Relaxed surfaces of SbAg11 (C2/m)

Miller indices refer to the conventional cell with roughly a = 5.1 Å, b = 8.8 Å, c = 19.2 Å, beta = 90.0°. A slab's termination, or an adsorbate's site, needn't be the most stable one. Unless it was free, the lattice is the bulk crystal's, which may come from another functional.

A (001) slab (22 Ag and 2 Sb atoms), relaxed in r2SCAN:
24
Lattice="5.0594 0 0 2.4967 4.4005 0 0 0 31.2069" pbc="T T F"
Sb 3.083 3.394 7.165
Ag 3.12 0.439 7.294
Ag 5.635 1.904 7.294
Ag 4.834 0.388 9.721
Ag 2.29 1.881 9.712
Ag 4.79 3.337 9.712
Ag 3.14 0.392 12.042
Ag 5.666 1.863 12.042
Ag 3.125 3.322 12.087
Ag 4.846 0.366 14.414
Ag 2.302 1.825 14.425
Ag 4.833 3.299 14.425
Ag 3.159 0.352 16.782
Ag 5.69 1.826 16.782
Ag 3.146 3.286 16.792
Ag 4.867 0.33 19.12
Ag 2.327 1.788 19.165
Ag 4.853 3.259 19.165
Ag 3.202 0.315 21.495
Ag 5.702 1.77 21.495
Ag 3.159 3.263 21.486
Ag 2.358 1.747 23.913
Ag 4.873 3.212 23.913
Sb 4.91 0.257 24.042

A (001) slab with S added as an adsorbate (66 Ag, 1 S and 6 Sb atoms), relaxed in r2SCAN with the first 36 atoms held:
73
Lattice="7.5561 4.4005 0 -0.066 8.801 0 0 0 31.2069" pbc="T T F"
Sb 3.083 3.394 5.915
Sb 0.52 7.795 5.915
Sb 5.579 7.795 5.915
Ag 0.575 1.904 6.044
Ag 0.557 4.84 6.044
Ag 5.616 4.84 6.044
Ag 3.072 6.305 6.044
Ag 3.054 9.24 6.044
Ag 5.568 10.705 6.044
Ag 2.29 1.881 8.462
Ag 4.79 3.337 8.462
Ag 2.271 4.788 8.471
Ag 7.33 4.788 8.471
Ag 4.787 6.281 8.462
Ag 2.227 7.737 8.462
Ag 7.287 7.737 8.462
Ag 4.768 9.189 8.471
Ag 7.284 10.682 8.462
Ag 0.606 1.863 10.792
Ag 3.125 3.322 10.837
Ag 0.577 4.793 10.792
Ag 5.636 4.793 10.792
Ag 3.103 6.264 10.792
Ag 0.562 7.722 10.837
Ag 5.622 7.722 10.837
Ag 3.074 9.193 10.792
Ag 5.6 10.664 10.792
Ag 2.302 1.825 13.175
Ag 4.833 3.299 13.175
Ag 2.284 4.766 13.164
Ag 7.343 4.766 13.164
Ag 4.799 6.225 13.175
Ag 2.27 7.699 13.175
Ag 7.33 7.699 13.175
Ag 4.78 9.167 13.164
Ag 7.295 10.626 13.175
Ag 0.622 1.831 15.547
Ag 3.137 3.289 15.545
Ag 0.591 4.758 15.538
Ag 5.652 4.756 15.535
Ag 3.117 6.228 15.526
Ag 0.574 7.692 15.549
Ag 5.641 7.695 15.542
Ag 3.089 9.164 15.531
Ag 5.623 10.635 15.539
Ag 4.822 3.258 17.93
Ag 2.29 4.734 17.896
Ag 7.348 4.742 17.892
Ag 4.809 6.216 17.9
Ag 2.295 7.679 17.899
Ag 4.791 9.144 17.895
Ag 7.308 10.577 17.931
Ag 2.303 1.799 17.953
Ag 7.343 7.663 17.954
Ag 5.643 4.745 20.203
Ag 3.12 6.193 20.219
Ag 0.607 7.658 20.19
Ag 3.115 3.261 20.303
Ag 0.616 4.707 20.318
Ag 5.658 7.695 20.258
Ag 3.115 9.162 20.268
Ag 5.635 10.619 20.271
Ag 0.606 1.767 20.354
Ag 4.821 6.179 22.6
Ag 2.272 7.631 22.601
Ag 4.824 3.251 22.727
Sb 4.812 9.115 22.748
Ag 2.431 1.783 22.83
Sb 7.299 4.585 22.803
Sb 2.339 4.77 22.79
Ag 7.321 10.571 22.75
Ag 7.299 7.747 22.864
S 0.588 1.668 24.587

A (001) slab with S added as an adsorbate (66 Ag, 1 S and 6 Sb atoms), relaxed in r2SCAN with the first 36 atoms held:
73
Lattice="7.5561 4.4005 0 -0.066 8.801 0 0 0 31.2069" pbc="T T F"
Sb 3.083 3.394 5.915
Sb 0.52 7.795 5.915
Sb 5.579 7.795 5.915
Ag 0.575 1.904 6.044
Ag 0.557 4.84 6.044
Ag 5.616 4.84 6.044
Ag 3.072 6.305 6.044
Ag 3.054 9.24 6.044
Ag 5.568 10.705 6.044
Ag 2.29 1.881 8.462
Ag 4.79 3.337 8.462
Ag 2.271 4.788 8.471
Ag 7.33 4.788 8.471
Ag 4.787 6.281 8.462
Ag 2.227 7.737 8.462
Ag 7.287 7.737 8.462
Ag 4.768 9.189 8.471
Ag 7.284 10.682 8.462
Ag 0.606 1.863 10.792
Ag 3.125 3.322 10.837
Ag 0.577 4.793 10.792
Ag 5.636 4.793 10.792
Ag 3.103 6.264 10.792
Ag 0.562 7.722 10.837
Ag 5.622 7.722 10.837
Ag 3.074 9.193 10.792
Ag 5.6 10.664 10.792
Ag 2.302 1.825 13.175
Ag 4.833 3.299 13.175
Ag 2.284 4.766 13.164
Ag 7.343 4.766 13.164
Ag 4.799 6.225 13.175
Ag 2.27 7.699 13.175
Ag 7.33 7.699 13.175
Ag 4.78 9.167 13.164
Ag 7.295 10.626 13.175
Ag 0.625 1.838 15.53
Ag 0.593 4.766 15.544
Ag 5.649 4.764 15.53
Ag 3.118 6.237 15.544
Ag 5.637 7.696 15.546
Ag 3.095 9.156 15.535
Ag 5.622 10.628 15.535
Ag 3.141 3.294 15.552
Ag 0.58 7.692 15.553
Ag 2.307 1.767 17.899
Ag 4.881 3.266 17.899
Ag 7.355 4.747 17.888
Ag 2.293 4.75 17.897
Ag 4.801 6.208 17.928
Ag 7.343 7.689 17.928
Ag 4.788 9.153 17.909
Ag 2.274 7.675 17.961
Ag 7.314 10.611 17.961
Ag 3.185 3.218 20.142
Ag 0.638 1.816 20.236
Ag 5.662 4.742 20.236
Ag 5.637 7.696 20.239
Ag 0.631 4.771 20.299
Ag 3.095 6.206 20.299
Ag 0.571 7.708 20.325
Ag 3.115 9.118 20.321
Ag 5.644 10.591 20.321
Ag 4.823 6.22 22.626
Ag 7.323 7.675 22.626
Ag 2.317 1.821 22.701
Ag 4.829 3.284 22.701
Sb 2.351 4.651 22.803
Sb 7.325 4.797 22.759
Sb 4.795 9.141 22.847
Ag 2.308 7.798 22.868
Ag 7.191 10.642 22.868
S 1.5 6.111 24.606

A (001) slab with S added as an adsorbate (66 Ag, 1 S and 6 Sb atoms), relaxed in r2SCAN with the first 36 atoms held:
73
Lattice="7.5561 4.4005 0 -0.066 8.801 0 0 0 31.2069" pbc="T T F"
Sb 3.083 3.394 5.915
Sb 0.52 7.795 5.915
Sb 5.579 7.795 5.915
Ag 0.575 1.904 6.044
Ag 0.557 4.84 6.044
Ag 5.616 4.84 6.044
Ag 3.072 6.305 6.044
Ag 3.054 9.24 6.044
Ag 5.568 10.705 6.044
Ag 2.29 1.881 8.462
Ag 4.79 3.337 8.462
Ag 2.271 4.788 8.471
Ag 7.33 4.788 8.471
Ag 4.787 6.281 8.462
Ag 2.227 7.737 8.462
Ag 7.287 7.737 8.462
Ag 4.768 9.189 8.471
Ag 7.284 10.682 8.462
Ag 0.606 1.863 10.792
Ag 3.125 3.322 10.837
Ag 0.577 4.793 10.792
Ag 5.636 4.793 10.792
Ag 3.103 6.264 10.792
Ag 0.562 7.722 10.837
Ag 5.622 7.722 10.837
Ag 3.074 9.193 10.792
Ag 5.6 10.664 10.792
Ag 2.302 1.825 13.175
Ag 4.833 3.299 13.175
Ag 2.284 4.766 13.164
Ag 7.343 4.766 13.164
Ag 4.799 6.225 13.175
Ag 2.27 7.699 13.175
Ag 7.33 7.699 13.175
Ag 4.78 9.167 13.164
Ag 7.295 10.626 13.175
Ag 0.622 1.83 15.538
Ag 0.599 4.748 15.533
Ag 5.657 4.762 15.538
Ag 3.131 6.223 15.533
Ag 0.579 7.693 15.541
Ag 3.095 9.158 15.538
Ag 5.62 10.628 15.538
Ag 3.147 3.284 15.551
Ag 5.642 7.688 15.56
Ag 2.304 1.803 17.93
Ag 4.851 3.287 17.93
Ag 2.306 4.727 17.902
Ag 7.359 4.738 17.902
Ag 2.289 7.642 17.903
Ag 4.8 9.134 17.897
Ag 7.336 10.582 17.903
Ag 4.83 6.202 17.961
Ag 7.334 7.66 17.961
Ag 0.597 7.662 20.213
Ag 3.094 9.119 20.205
Ag 5.654 10.61 20.205
Ag 0.614 1.796 20.321
Ag 3.175 3.235 20.267
Ag 0.641 4.688 20.276
Ag 5.691 4.752 20.321
Ag 3.163 6.156 20.276
Ag 5.635 7.7 20.361
Ag 2.311 7.623 22.604
Ag 7.342 10.553 22.604
Ag 2.349 1.742 22.74
Ag 4.882 3.217 22.74
Sb 7.436 4.607 22.779
Sb 2.35 4.652 22.77
Sb 4.773 9.18 22.839
Ag 4.818 6.053 22.868
Ag 7.47 7.597 22.868
S 5.626 7.714 24.637
